Relaxed point defects in V2S2O11 (C2/c)

Each is one defect in a periodic cell, named by the atoms that it adds and removes. Nearby atoms may have rearranged, and its site needn't be the most stable one. Unless it was free, the lattice is the bulk crystal's, which may come from another functional.

V in place of one O atom (O65S12V13, charge +4, atomic moments summing to 0.9 μB), loosely relaxed in r2SCAN:
90
Lattice="-3.4483 0 9.1562 -7.5687 -8.0556 -0.0975 7.5687 -8.0556 0.0975" pbc="T T T"
O -2.53 -8.867 0.283
O -2.378 -3.51 0.457
O 5.257 -6.205 0.552
V -3.8 -7.449 0.699
O -2.211 -11.638 0.752
S -5.581 -9.854 0.823
O 4.857 -8.811 0.792
O -2.944 -6.033 0.844
S 1.909 -12.546 1.093
O -5.675 -8.305 1.114
S 1.847 -7.273 1.062
O 1.003 -11.396 1.256
O 1.119 -5.971 1.31
O 0.803 -2.472 1.29
O 1.285 -13.837 1.409
O 1.024 -8.395 1.391
O -4.424 -10.263 1.652
V -2.512 -10.493 1.778
V 4.952 -7.631 1.824
O 3.065 -7.2 1.919
O -4.523 -4.303 1.919
O -0.831 -15.708 2.135
V -2.546 -4.518 2.084
O -0.959 -9.945 2.332
O -0.896 -4.663 2.271
O -3.401 -7.966 2.633
V -6.818 -7.382 2.596
V 0.733 -10.195 2.853
O 2.716 -9.918 2.879
V 0.879 -4.956 2.918
O 2.726 -4.609 2.921
O -2.75 -2.989 3.232
O -2.791 -13.893 3.278
O -2.85 -11.478 3.369
O -2.889 -5.745 3.387
O 4.67 -8.669 3.48
S -4.007 -6.88 3.52
S -3.578 -12.759 3.639
O -6.501 -8.581 3.587
S 3.919 -9.914 3.713
O 0.64 -11.397 3.863
O -7.125 -6.06 3.934
O 0.75 -6.124 3.95
O 0.585 -8.821 4.212
O 0.522 -3.485 4.161
O -3.883 -7.273 4.952
O -3.961 -12.757 5.063
O 3.609 -10.027 5.142
O -4.118 -10.132 5.359
O 3.243 -7.421 5.449
S -7.43 -6.179 5.404
O -4.212 -4.658 5.412
O -8.146 -7.513 5.525
S 0.148 -8.872 5.643
S 0.173 -3.503 5.618
O -0.586 -10.149 5.834
O -0.703 -13.167 5.922
O -0.611 -4.73 5.851
O -0.636 -2.315 5.913
O -0.636 -7.727 5.979
O -6.182 -6.304 6.165
O -6.175 -11.619 6.331
V -4.196 -11.318 6.394
V -4.242 -5.88 6.412
O 1.382 -8.988 6.486
V 3.241 -8.574 6.516
O -2.586 -6.013 6.94
O -2.533 -0.618 6.875
O -2.559 -11.458 6.958
O -6.407 -9.028 7.03
V -8.418 -8.672 6.98
O 1.006 -11.636 7.414
O 1.017 -6.269 7.429
V -0.881 -11.208 7.453
V -0.905 -5.864 7.457
O -4.531 -7.724 7.849
O -4.499 -13.155 7.866
O -4.498 -2.457 7.887
O -4.548 -10.158 8.012
S -5.314 -8.911 7.991
O -4.706 -4.887 8.029
O -8.072 -7.479 8.142
O 2.954 -7.518 8.082
S -5.36 -3.558 8.186
S 2.23 -6.213 8.273
O -0.942 -10.016 8.477
O -0.926 -4.684 8.503
O -8.636 -9.945 8.565
O -1.186 -7.282 8.801
O -1.076 -12.624 8.851

V in place of one O atom (O65S12V13, charge +6, atomic moments summing to 0.8 μB), loosely relaxed in r2SCAN:
90
Lattice="-3.4483 0 9.1562 -7.5687 -8.0556 -0.0975 7.5687 -8.0556 0.0975" pbc="T T T"
O -2.692 -8.797 0.344
O 5.272 -6.205 0.526
O -2.392 -3.39 0.461
V -4.082 -7.269 0.633
O -2.371 -11.668 0.653
S -5.598 -9.98 0.719
O 4.838 -8.789 0.753
O -3.016 -5.994 0.818
O -5.864 -8.471 0.996
S 2.049 -12.657 1.082
S 1.846 -7.32 1.071
O 0.843 -2.733 1.082
O -5.716 -6.103 1.236
O 1.087 -6.039 1.324
O 0.896 -11.836 1.351
O 1.07 -8.475 1.385
O -4.471 -10.274 1.631
V -2.561 -10.51 1.684
V 4.918 -7.611 1.787
O 3.062 -7.199 1.937
O -4.445 -4.233 1.93
V -2.486 -4.391 1.991
O -0.861 -15.663 2.126
O -0.94 -10.04 2.189
O -0.88 -4.661 2.211
V -6.832 -7.638 2.557
O -3.991 -7.717 2.652
V 0.679 -10.224 2.871
V 0.925 -4.996 2.917
O 2.718 -4.6 2.947
O 2.693 -9.966 2.96
O -2.708 -2.99 3.239
O -2.789 -13.858 3.308
O -2.866 -11.431 3.325
O 4.673 -8.677 3.449
O -6.723 -8.895 3.505
O -2.702 -5.766 3.454
S -3.559 -12.714 3.658
S 3.934 -9.912 3.727
S -3.85 -6.667 3.714
O 0.535 -11.398 3.903
O -6.846 -6.274 3.922
O 0.793 -6.135 3.981
O 0.473 -3.512 4.143
O 0.462 -8.824 4.164
O -3.85 -7.26 5.048
O -3.935 -12.665 5.082
O 3.697 -10.009 5.177
O -4.053 -10.044 5.438
O 3.219 -7.398 5.398
S -7.31 -6.227 5.363
O -8.073 -7.542 5.547
O -4.203 -4.644 5.502
S 0.087 -8.84 5.614
S 0.178 -3.512 5.598
O -0.599 -13.188 5.734
O -0.637 -10.108 5.873
O -0.628 -4.693 5.907
O -0.648 -2.287 5.86
O -0.661 -7.681 5.961
O -6.134 -6.311 6.239
O -6.176 -11.548 6.306
V -4.191 -11.248 6.441
O 1.369 -8.961 6.403
V 3.187 -8.54 6.471
V -4.245 -5.813 6.571
V -8.41 -8.795 6.868
O -2.48 -0.595 6.862
O -2.587 -5.988 7.033
O -2.566 -11.43 7.054
O -6.416 -8.957 7.068
O 1.028 -11.562 7.41
O 1.022 -6.258 7.409
V -0.893 -11.144 7.492
V -0.887 -5.862 7.519
O -4.495 -13.13 7.848
O -4.494 -2.343 7.887
O -4.596 -7.641 7.994
O 2.97 -7.5 8.031
O -4.597 -10.082 8.099
S -5.373 -8.838 8.095
O -4.675 -4.772 8.114
O -7.979 -7.402 8.176
S 2.239 -6.188 8.247
S -5.348 -3.446 8.17
O -8.557 -9.973 8.474
O -0.948 -9.987 8.553
O -0.88 -4.701 8.582
O -0.961 -12.618 8.838
O -1.167 -7.305 8.813

V in place of one S atom (O66S11V13, charge -1), loosely relaxed in r2SCAN:
90
Lattice="-3.4483 0 9.1562 -7.5687 -8.0556 -0.0975 7.5687 -8.0556 0.0975" pbc="T T T"
O -2.403 -8.853 0.444
O -2.384 -3.468 0.415
O 5.176 -6.15 0.522
O -2.488 -6.081 0.741
O -2.542 -11.463 0.819
O 4.967 -8.789 0.847
S 1.906 -12.624 0.948
S -5.642 -9.957 0.907
S 1.909 -7.235 1.01
O -6.374 -8.679 1.063
O 1.076 -13.765 1.191
O 1.171 -11.341 1.164
O 1.182 -5.941 1.174
O 1.066 -8.358 1.307
O 1.094 -3.032 1.329
V -2.567 -10.25 1.83
O -4.474 -9.897 1.841
V -2.54 -4.883 1.767
O -4.484 -4.536 1.754
V 5.014 -7.593 1.877
O 3.079 -7.177 1.919
O -0.874 -15.521 2.203
O -0.856 -10.081 2.285
O -0.854 -4.691 2.268
V -6.731 -7.525 2.648
O -4.761 -7.219 2.644
V 0.829 -10.249 2.76
O 2.754 -9.879 2.786
V 0.832 -4.853 2.765
O 2.775 -4.504 2.84
O -2.767 -13.733 3.316
O -2.744 -8.368 3.282
O -2.799 -3.005 3.269
O -2.879 -11.317 3.447
O -2.873 -5.949 3.363
O 4.671 -8.646 3.493
S -3.604 -12.609 3.628
S -3.598 -7.245 3.557
S 3.941 -9.933 3.681
O -6.741 -8.7 3.713
O -6.938 -6.074 3.747
O 0.804 -11.429 3.809
O 0.802 -6.059 3.787
O 0.636 -8.817 4.128
O 0.613 -3.463 4.162
O -4.055 -12.645 5.044
O -4.053 -7.257 4.967
O 3.484 -9.966 5.091
O -4.169 -4.628 5.338
O -4.308 -10.025 5.388
V -7.465 -6.122 5.419
S 0.179 -8.843 5.543
O 3.433 -7.361 5.52
S 0.154 -3.526 5.576
O -0.563 -10.124 5.728
O -8.322 -7.632 5.7
O -0.566 -4.821 5.741
O -0.65 -7.712 5.841
O -0.8 -12.852 5.941
O -0.685 -2.411 5.897
O -6.228 -11.642 6.367
V -4.306 -11.227 6.413
O 1.36 -8.902 6.431
O -6.052 -6.191 6.423
V -4.267 -5.831 6.358
V 3.31 -8.579 6.523
O -2.629 -11.305 6.927
O -2.577 -6.09 6.905
O -2.655 -0.801 7.008
V -8.491 -8.552 7.245
V -0.904 -11.212 7.317
O -6.539 -8.902 7.279
O 1.049 -11.628 7.354
O 1.03 -6.247 7.366
V -0.911 -5.883 7.361
O -4.528 -13.12 7.874
O -4.482 -7.806 7.913
O -4.57 -2.309 7.891
O -4.692 -10.213 8.025
O -4.543 -4.718 7.986
O 2.931 -7.481 8.109
S -5.372 -8.892 8.189
S -5.35 -3.482 8.159
O -8.505 -7.368 8.296
S 2.204 -6.193 8.27
O -0.844 -10.02 8.366
O -0.932 -4.669 8.371
O -1.073 -12.621 8.697
O -8.593 -10.021 8.677
O -1.061 -7.282 8.762

S in place of one O atom (O65S13V12, charge +2), loosely relaxed in r2SCAN:
90
Lattice="-3.4483 0 9.1562 -7.5687 -8.0556 -0.0975 7.5687 -8.0556 0.0975" pbc="T T T"
O -2.408 -8.858 0.419
O -2.358 -3.498 0.445
O 5.291 -6.157 0.535
O -2.517 -11.463 0.808
O 5.014 -8.72 0.828
O -2.479 -6.115 0.802
S 1.923 -12.647 1.008
S -5.693 -9.98 1.046
S 1.868 -7.243 0.982
O 1.172 -5.95 1.182
O 1.132 -13.887 1.255
O 1.099 -11.458 1.26
O -6.484 -8.708 1.28
O 1.055 -8.369 1.326
O 1.032 -3.043 1.415
V -2.52 -10.259 1.827
V 4.923 -7.526 1.848
V -2.512 -4.911 1.82
O -4.489 -4.567 1.81
O -4.498 -9.897 1.881
O 3.086 -7.177 1.875
O -0.823 -15.303 2.268
O -0.839 -10.085 2.286
O -0.847 -4.763 2.346
V -6.742 -7.276 2.466
O 2.76 -9.87 2.734
V 0.835 -10.195 2.825
O -4.836 -7.321 2.789
V 0.856 -4.896 2.819
O 2.77 -4.497 2.82
O -2.793 -3.017 3.24
O -2.78 -13.748 3.278
O -2.755 -8.393 3.315
O -2.87 -11.327 3.423
O 4.692 -8.654 3.425
O -2.943 -5.976 3.405
S -3.602 -12.614 3.604
S 3.946 -9.945 3.631
S -3.602 -7.284 3.635
O 0.873 -6.092 3.845
O -6.809 -5.793 3.825
O 0.833 -11.325 3.923
O -7.04 -8.294 4.04
O 0.589 -8.779 4.161
O 0.636 -3.463 4.184
O -4.04 -12.659 5.023
O 3.483 -9.957 5.038
S -8.249 -7.797 4.954
O -4.026 -7.3 5.058
S -7.31 -5.912 5.225
O -4.266 -10.049 5.363
O 3.367 -7.355 5.433
O -4.137 -4.661 5.388
S 0.171 -8.82 5.59
S 0.197 -3.556 5.597
O -0.71 -12.995 5.709
O -0.574 -10.093 5.806
O -0.513 -4.855 5.759
O -0.633 -7.681 5.916
O -0.676 -2.456 5.93
O -6.236 -6.139 6.185
O -6.188 -11.654 6.387
V -4.265 -11.242 6.394
O 1.387 -8.907 6.442
V 3.295 -8.564 6.442
V -4.206 -5.866 6.403
O -2.575 -0.767 6.813
O -2.577 -11.38 6.896
O -2.558 -6.033 6.936
O -6.573 -9.031 7.265
V -8.485 -8.771 7.309
O 0.977 -11.605 7.405
V -0.913 -11.16 7.402
O 1.074 -6.272 7.411
V -0.855 -5.879 7.374
O -4.625 -7.726 7.829
O -4.46 -13.132 7.858
O -4.532 -2.42 7.856
O -4.607 -10.153 7.997
O -8.478 -7.365 8.027
O -4.697 -4.841 7.97
O 3.01 -7.497 8.069
S -5.383 -8.894 8.164
S -5.379 -3.529 8.175
S 2.283 -6.205 8.254
O -0.856 -4.671 8.391
O -0.958 -10.005 8.471
O -1.103 -7.3 8.743
O -1.115 -12.665 8.754
O -8.743 -9.968 8.771

S in place of one O atom (O65S13V12, charge +4), loosely relaxed in r2SCAN:
90
Lattice="-3.4483 0 9.1562 -7.5687 -8.0556 -0.0975 7.5687 -8.0556 0.0975" pbc="T T T"
O -2.361 -3.481 0.358
O 5.27 -6.205 0.484
O -2.048 -8.869 0.621
O -2.349 -6.127 0.595
O -2.459 -11.501 0.881
O 4.834 -8.754 0.902
S 1.986 -12.616 0.984
S -5.847 -9.988 0.972
S 1.827 -7.297 1.052
O 1.144 -13.847 1.173
O -6.557 -8.686 1.238
O 1.062 -6.048 1.22
O 1.203 -11.423 1.308
O 1.092 -8.48 1.395
O -4.501 -9.892 1.482
O 0.921 -3.018 1.509
V -2.479 -4.97 1.65
O -4.43 -4.625 1.783
V -2.485 -10.311 1.916
V 4.837 -7.519 1.876
O 3.03 -7.138 1.963
O -0.858 -15.284 2.102
V -6.812 -7.186 2.301
O -0.885 -4.737 2.296
O -0.811 -10.287 2.451
O -4.927 -7.276 2.798
O 2.672 -4.539 2.809
V 0.881 -10.216 2.876
V 0.78 -4.922 2.854
O 2.798 -9.703 3.063
O -2.809 -13.698 3.227
O -2.874 -6.088 3.215
O -2.915 -8.507 3.299
O -2.685 -2.842 3.336
O -3.058 -11.287 3.443
O 4.774 -8.464 3.537
S -3.699 -12.633 3.592
S -3.64 -7.298 3.559
O 0.523 -13.793 3.704
S 4.082 -9.785 3.787
O -7.165 -8.305 3.937
O 0.724 -6.112 3.88
O 1.003 -11.295 4.025
O 0.39 -8.729 4.111
O 0.539 -3.519 4.253
O -4.129 -12.717 5.006
O -3.982 -7.179 5.008
S -7.235 -5.738 5.074
O 3.799 -9.779 5.296
S -7.487 -7.914 5.337
O 2.847 -7.39 5.336
O -3.54 -4.526 5.321
O -4.379 -10.084 5.425
S -0.113 -8.828 5.487
O -0.77 -13.035 5.646
O -0.818 -10.106 5.678
S 0.141 -3.63 5.671
O -8.939 -8.067 5.76
O -6.005 -5.596 5.807
O -0.828 -7.677 5.912
O -0.613 -4.895 5.859
O -0.683 -2.496 6.049
V -4.034 -5.682 6.261
O -6.223 -11.763 6.434
V -4.326 -11.325 6.397
O 1.134 -9.021 6.386
V 2.854 -8.557 6.393
O -2.627 -11.511 6.834
O -2.594 -6.102 7.121
O 0.905 -11.508 7.349
V -1.001 -11.172 7.351
O 1.051 -6.356 7.377
V -8.304 -8.954 7.453
V -0.869 -5.917 7.498
O -4.922 -7.856 7.651
O -4.471 -13.182 7.82
O -6.659 -9.555 7.799
O -4.661 -4.653 7.787
O -4.656 -2.232 7.79
O 3.021 -7.551 7.995
O -4.458 -10.234 8.081
S -5.425 -3.418 8.078
S 2.259 -6.236 8.224
S -5.296 -9.045 8.326
O -8.294 -7.605 8.279
O -1.145 -9.982 8.368
O -0.811 -4.71 8.511
O -1.083 -12.631 8.728
O -1.699 -1.973 8.691
O -1.088 -7.352 8.828

S in place of one O atom (O65S13V12, charge +6), loosely relaxed in r2SCAN:
90
Lattice="-3.4483 0 9.1562 -7.5687 -8.0556 -0.0975 7.5687 -8.0556 0.0975" pbc="T T T"
O -2.438 -8.746 0.41
O -2.397 -3.452 0.422
O -2.214 -13.909 0.696
S -5.61 -9.935 0.71
O -2.536 -6.095 0.743
S 1.927 -12.556 0.836
O -2.652 -11.293 0.81
O 5.13 -8.515 0.773
O -6.492 -8.25 0.878
O 0.874 -2.761 0.936
O 0.953 -13.934 0.996
S 1.931 -7.339 0.96
O 1.013 -11.478 1.109
O 1.185 -6.052 1.114
O 1.127 -8.48 1.272
O -4.613 -4.645 1.723
O -4.7 -9.785 1.808
V -2.489 -4.918 1.789
V -2.571 -10.143 1.887
O 3.108 -7.22 1.87
V 4.994 -7.508 1.979
O -0.81 -4.803 2.242
O -0.869 -10.03 2.27
O -0.882 -15.382 2.416
O 2.773 -9.989 2.733
V 0.877 -5.056 2.72
O 2.71 -4.47 2.748
V 0.794 -10.199 2.791
O -4.966 -7.159 2.769
V -6.833 -7.532 2.941
O -2.744 -3.12 3.144
O -2.917 -8.358 3.227
O -2.857 -13.702 3.34
O -2.979 -11.253 3.391
O 4.712 -8.756 3.433
O -2.992 -5.934 3.367
S 4.002 -10.048 3.52
S -3.686 -12.562 3.586
S -3.708 -7.217 3.596
O 0.728 -11.414 3.789
O -6.902 -8.86 3.779
O 0.862 -6.21 3.779
O 0.717 -8.794 4.147
O 0.672 -3.533 4.116
O -7.021 -6.198 4.237
O -4.168 -12.546 4.997
O 3.607 -10.133 5.013
O -4.101 -7.252 5.028
O -4.218 -9.892 5.333
O -4.328 -4.688 5.392
S 0.296 -3.662 5.505
S 0.279 -8.804 5.565
O -0.558 -10.016 5.736
O 3.518 -7.583 5.723
S -7.463 -6.159 5.657
O -0.456 -4.881 5.747
O -0.679 -2.461 5.781
O -0.402 -7.602 5.94
O -8.297 -7.454 5.856
O -0.758 -13.109 5.981
V -4.216 -11.107 6.327
O -6.204 -11.546 6.375
O 1.481 -9.021 6.444
V 3.348 -9.001 6.383
V -4.298 -5.871 6.428
O -6.296 -6.252 6.521
V -8.329 -9.07 6.732
O -2.554 -11.267 6.823
O -2.568 -5.998 6.896
O -2.438 -0.961 7.002
O -6.586 -8.83 7.23
O 1.039 -11.594 7.338
V -0.849 -11.129 7.269
V -0.917 -6.006 7.36
O 1.447 -6.354 7.603
O -4.552 -7.679 7.853
O -4.522 -2.357 7.871
O -4.701 -10.098 7.968
O -4.624 -4.772 8.001
O -4.422 -12.742 8.118
S -5.357 -8.803 8.198
S -5.372 -3.498 8.175
O -0.775 -4.775 8.347
O -0.854 -10.05 8.416
O -3.858 -15.194 8.53
S -5.242 -13.837 8.474
O -1.1 -12.689 8.613
O -8.381 -9.792 8.592
O -1.04 -7.381 8.701
S -10.003 -7.088 8.943

S in place of one O atom (O65S13V12, charge +3, atomic moments summing to 0.7 μB), loosely relaxed in r2SCAN:
90
Lattice="-3.4483 0 9.1562 -7.5687 -8.0556 -0.0975 7.5687 -8.0556 0.0975" pbc="T T T"
O -2.43 -8.863 0.425
O -2.366 -3.513 0.433
O 5.287 -6.156 0.539
O -2.517 -11.46 0.826
O 4.97 -8.722 0.825
O -2.446 -6.129 0.819
S 1.958 -12.588 0.966
S 1.858 -7.24 0.996
S -5.723 -9.996 1.136
O 1.122 -13.851 1.18
O 1.123 -11.423 1.226
O 1.16 -5.954 1.207
O -6.48 -8.692 1.264
O 1.057 -8.374 1.34
O 0.974 -3.025 1.528
V 4.9 -7.523 1.838
V -2.487 -4.912 1.818
O -4.489 -4.568 1.796
V -2.504 -10.262 1.851
O -4.519 -9.902 1.937
O 3.082 -7.167 1.889
O -0.797 -15.282 2.197
O -0.821 -10.085 2.291
V -6.716 -7.149 2.295
O -0.843 -4.781 2.377
O 2.8 -9.826 2.74
V 0.864 -10.143 2.824
O -4.874 -7.294 2.775
O 2.78 -4.509 2.838
V 0.863 -4.903 2.854
O -2.763 -2.999 3.23
O -2.765 -13.758 3.296
O -2.788 -8.381 3.286
O -2.859 -11.335 3.436
O 4.753 -8.629 3.445
O -2.976 -5.963 3.403
S -3.591 -12.624 3.621
S 3.984 -9.927 3.638
S -3.624 -7.273 3.626
O -6.82 -5.795 3.74
O 0.885 -11.297 3.897
O 0.886 -6.09 3.887
O -7.1 -8.378 3.961
O 0.61 -8.748 4.146
O 0.636 -3.465 4.211
S -8.142 -7.89 4.932
O -4.029 -12.666 5.04
O 3.523 -9.947 5.043
O -4.059 -7.307 5.042
S -7.323 -5.88 5.138
O -4.292 -10.059 5.364
O -4.143 -4.664 5.394
O 3.423 -7.358 5.459
O -0.744 -12.985 5.603
S 0.191 -8.793 5.579
S 0.195 -3.561 5.621
O -0.561 -10.069 5.775
O -0.533 -4.847 5.779
O -0.616 -7.66 5.907
O -0.677 -2.448 5.951
O -6.28 -6.138 6.114
O -6.195 -11.664 6.414
V -4.268 -11.247 6.4
O 1.404 -8.894 6.427
V -4.204 -5.873 6.405
V 3.318 -8.57 6.46
O -2.555 -0.804 6.849
O -2.572 -11.354 6.891
O -2.565 -6.047 6.932
O -6.611 -9.076 7.277
O 0.97 -11.593 7.385
V -0.906 -11.102 7.365
V -8.515 -8.907 7.448
O 1.069 -6.274 7.417
V -0.859 -5.885 7.388
O -4.684 -7.722 7.808
O -4.524 -2.447 7.848
O -4.458 -13.136 7.861
O -4.615 -10.149 8.005
O -4.737 -4.87 7.954
O -8.48 -7.489 8.148
O 3.009 -7.501 8.078
S -5.406 -8.903 8.172
S -5.39 -3.542 8.161
S 2.282 -6.206 8.256
O -0.95 -9.957 8.444
O -0.872 -4.682 8.41
O -1.081 -12.636 8.723
O -8.784 -10.07 8.842
O -1.116 -7.297 8.757

S in place of one O atom (O65S13V12, charge +1, atomic moments summing to 1 μB), loosely relaxed in r2SCAN:
90
Lattice="-3.4483 0 9.1562 -7.5687 -8.0556 -0.0975 7.5687 -8.0556 0.0975" pbc="T T T"
O -2.41 -8.854 0.414
O -2.36 -3.492 0.435
O 5.248 -6.155 0.5
O -2.534 -11.459 0.808
O 5.06 -8.747 0.847
O -2.494 -6.112 0.8
S 1.925 -12.638 0.992
S -5.702 -9.961 1.042
S 1.893 -7.24 0.992
O 1.149 -13.849 1.231
O 1.122 -11.421 1.232
O -6.466 -8.709 1.244
O 1.184 -5.944 1.174
O 1.06 -8.361 1.31
O 1.06 -3.06 1.397
V -2.543 -10.253 1.826
V -2.525 -4.911 1.821
O -4.477 -4.536 1.792
O -4.496 -9.895 1.883
V 4.977 -7.546 1.863
O 3.091 -7.184 1.88
O -0.872 -15.329 2.271
O -0.853 -10.076 2.27
O -0.847 -4.741 2.322
V -6.762 -7.266 2.552
O 2.75 -9.876 2.74
V 0.827 -10.204 2.794
O -4.802 -7.281 2.78
V 0.852 -4.883 2.789
O 2.776 -4.497 2.824
O -2.777 -13.743 3.291
O -2.738 -8.383 3.32
O -2.81 -3.029 3.258
O -2.867 -11.325 3.431
O 4.674 -8.67 3.447
O -2.903 -5.965 3.414
S -3.601 -12.612 3.61
S 3.931 -9.952 3.645
S -3.592 -7.272 3.624
O 0.862 -6.08 3.818
O 0.809 -11.331 3.894
O -6.8 -5.788 3.892
O -7.051 -8.382 4.096
O 0.591 -8.783 4.152
O 0.629 -3.463 4.18
O -4.046 -12.656 5.028
S -8.241 -7.826 5
O 3.456 -9.969 5.051
O -4.01 -7.29 5.056
S -7.311 -5.947 5.28
O -4.274 -10.049 5.363
O 3.363 -7.366 5.429
O -4.146 -4.662 5.381
S 0.165 -8.828 5.576
S 0.188 -3.559 5.591
O -0.714 -13.036 5.777
O -0.574 -10.105 5.788
O -0.52 -4.858 5.75
O -0.648 -7.694 5.902
O -0.689 -2.465 5.933
O -6.225 -6.159 6.235
O -6.196 -11.652 6.382
V -4.271 -11.243 6.394
O 1.374 -8.904 6.44
V 3.29 -8.567 6.449
V -4.205 -5.87 6.395
O -2.592 -0.779 6.832
O -2.581 -11.372 6.892
O -2.558 -6.026 6.938
O -6.566 -9.023 7.26
V -8.495 -8.774 7.324
O 0.99 -11.587 7.392
V -0.912 -11.16 7.401
O 1.068 -6.273 7.366
V -0.85 -5.882 7.378
O -4.479 -13.127 7.84
O -4.608 -7.736 7.832
O -4.524 -2.413 7.855
O -4.612 -10.16 8
O -8.486 -7.358 8.024
O -4.69 -4.832 7.969
O 2.996 -7.49 8.06
S -5.383 -8.896 8.161
S 2.262 -6.2 8.243
S -5.374 -3.522 8.171
O -0.957 -9.984 8.449
O -0.84 -4.67 8.39
O -1.086 -12.628 8.736
O -1.078 -7.29 8.745
O -8.707 -9.984 8.766

S in place of one O atom (O65S13V12, charge +5, atomic moments summing to 0.9 μB), loosely relaxed in r2SCAN:
90
Lattice="-3.4483 0 9.1562 -7.5687 -8.0556 -0.0975 7.5687 -8.0556 0.0975" pbc="T T T"
O -2.435 -8.746 0.425
O -2.388 -3.452 0.437
O -2.202 -13.919 0.705
S -5.587 -10.084 0.719
O -2.524 -6.094 0.735
S 1.913 -12.572 0.825
O -2.613 -11.304 0.789
O 5.119 -8.53 0.774
O -6.49 -8.253 0.863
O 0.952 -13.934 0.995
S 1.937 -7.322 0.965
O 1.011 -11.485 1.104
O 1.198 -6.036 1.127
O 0.847 -2.82 1.073
O 1.132 -8.461 1.292
O -4.611 -4.656 1.698
O -4.673 -9.834 1.798
V -2.486 -4.92 1.784
V -2.552 -10.146 1.857
O 3.12 -7.21 1.874
V 5.001 -7.52 1.979
O -0.855 -10.024 2.267
O -0.815 -4.822 2.259
O -0.878 -15.41 2.418
O 2.778 -9.984 2.728
O -4.95 -7.187 2.748
O 2.726 -4.488 2.746
V 0.809 -10.188 2.789
V 0.875 -5.048 2.76
V -6.823 -7.526 2.949
O -2.904 -8.366 3.237
O -2.757 -3.131 3.156
O -2.84 -13.706 3.351
O -2.965 -11.259 3.375
O 4.721 -8.765 3.436
O -2.994 -5.941 3.358
S 3.999 -10.051 3.533
S -3.671 -12.565 3.586
S -3.703 -7.227 3.592
O 0.746 -11.406 3.784
O -6.888 -8.827 3.834
O 0.868 -6.232 3.784
O 0.689 -3.585 4.138
O 0.724 -8.8 4.159
O -6.988 -6.14 4.175
O -4.158 -12.541 4.993
O 3.599 -10.12 5.015
O -4.106 -7.246 5.02
O -4.261 -9.894 5.31
O -4.295 -4.668 5.378
S 0.265 -3.662 5.535
S 0.283 -8.816 5.579
S -7.464 -6.088 5.601
O -0.553 -10.032 5.73
O 3.469 -7.55 5.692
O -8.308 -7.308 5.823
O -0.411 -4.945 5.76
O -0.689 -2.535 5.774
O -0.686 -12.973 5.894
O -0.418 -7.624 5.947
V -4.257 -11.091 6.326
O -6.199 -11.563 6.389
V 3.365 -8.96 6.386
V -4.309 -5.848 6.419
O 1.475 -9.021 6.462
O -6.279 -6.185 6.461
V -8.354 -9.004 6.724
O -2.581 -11.255 6.815
O -2.581 -6.003 6.9
O -2.493 -0.914 7.004
V -0.877 -11.141 7.255
O -6.609 -8.765 7.272
V -0.924 -5.997 7.342
O 1.036 -11.575 7.36
O 1.456 -6.36 7.614
O -4.564 -7.643 7.876
O -4.524 -2.336 7.895
O -4.71 -10.062 7.952
O -4.617 -4.749 7.997
O -4.409 -12.754 8.128
S -5.381 -8.771 8.192
S -5.373 -3.48 8.182
O -0.879 -10.062 8.404
O -0.784 -4.785 8.353
O -3.876 -15.207 8.54
S -5.225 -13.854 8.482
O -1.121 -12.701 8.595
O -8.457 -10.034 8.572
O -1.04 -7.378 8.708
S -10.008 -7.128 8.953

S in place of one V atom (O66S13V11, charge +1), loosely relaxed in r2SCAN:
90
Lattice="-3.4483 0 9.1562 -7.5687 -8.0556 -0.0975 7.5687 -8.0556 0.0975" pbc="T T T"
O -2.394 -8.898 0.446
O -2.259 -3.445 0.452
O 5.479 -6.146 0.654
O -2.615 -6.046 0.65
O -2.357 -11.525 0.815
S -5.688 -10.204 0.814
S 1.872 -12.422 0.912
O 5.185 -8.691 0.938
S 1.931 -7.252 0.979
O 1.273 -11.048 1.094
O -6.543 -8.83 1.099
O 0.928 -13.436 1.166
O 1.226 -5.975 1.213
O 0.997 -3.215 1.245
O 1.137 -8.369 1.379
O -4.53 -10.086 1.677
V -2.628 -4.871 1.7
O -4.505 -4.383 1.719
V -2.483 -10.315 1.816
O 3.207 -7.179 1.795
V 5.058 -7.483 1.936
O -0.33 -15.435 2.409
O -0.859 -10.019 2.365
O -0.976 -4.923 2.369
S -6.696 -8.13 2.539
O -5.36 -7.222 2.518
V 0.899 -10.146 2.733
O 2.872 -9.741 2.802
V 0.746 -4.973 2.833
O 2.73 -4.591 2.856
O -3.261 -8.453 3.176
O -3.358 -6.042 3.23
O -2.697 -2.938 3.236
O -2.755 -13.757 3.27
O -2.931 -11.343 3.387
O 4.825 -8.562 3.504
S -4.002 -7.301 3.548
S -3.624 -12.652 3.598
O -6.62 -9.033 3.609
O 0.957 -11.38 3.709
S 4.053 -9.87 3.673
O 0.787 -6.174 3.848
O 0.712 -8.774 4.14
O 0.584 -3.561 4.136
O -6.908 -5.927 4.268
O -4.488 -7.308 4.915
O -4.01 -12.679 5.03
O 3.622 -9.92 5.089
O -4.311 -10.05 5.342
O 3.344 -7.31 5.435
O -4.326 -4.684 5.357
S 0.253 -8.863 5.548
S -7.394 -6.028 5.593
S 0.161 -3.564 5.572
O -0.458 -10.167 5.673
O -8.111 -7.374 5.737
O -0.553 -4.87 5.758
O -0.588 -7.753 5.894
O -0.674 -2.439 5.855
O -0.722 -13.032 6.11
O -6.209 -11.672 6.333
V -4.263 -11.242 6.373
O 1.436 -8.932 6.44
V -4.383 -5.843 6.425
V 3.338 -8.512 6.457
O -6.252 -6.154 6.592
O -2.652 -6.195 6.747
O -2.575 -11.276 6.846
O -2.559 -0.612 6.862
V -8.441 -8.461 7.218
V -0.864 -11.177 7.293
O -6.58 -8.981 7.304
V -1.008 -5.924 7.299
O 1.13 -11.551 7.392
O 0.994 -6.194 7.612
O -4.473 -13.106 7.847
O -4.556 -7.788 7.887
O -4.432 -2.305 7.917
O -4.659 -10.205 7.987
O -4.5 -4.726 7.989
O 2.97 -7.467 8.072
S -5.381 -8.921 8.184
S -5.265 -3.442 8.171
O -0.822 -9.937 8.274
S 2.284 -6.171 8.307
O -1.168 -4.713 8.298
O -8.476 -7.387 8.379
O -8.824 -10.064 8.57
O -1.049 -12.499 8.679
O -1.154 -7.319 8.716
